Relaxed crystal structures

Tm5Ti3N8 (R-3m), relaxed in r2SCAN:
{"group": "R-3m", "cell": {"a": 6.446, "c": 15.864}, "sites": [["Tm", "3a", 0, 0, 0], ["Tm", "3b", 0, 0, 0.5], ["Tm", "9d", 0.5, 0, 0.5], ["Ti", "9e", 0.5, 0, 0], ["N", "6c", 0, 0, 0.2577], ["N", "18h", 0.1607, 0.8393, 0.5893]]}
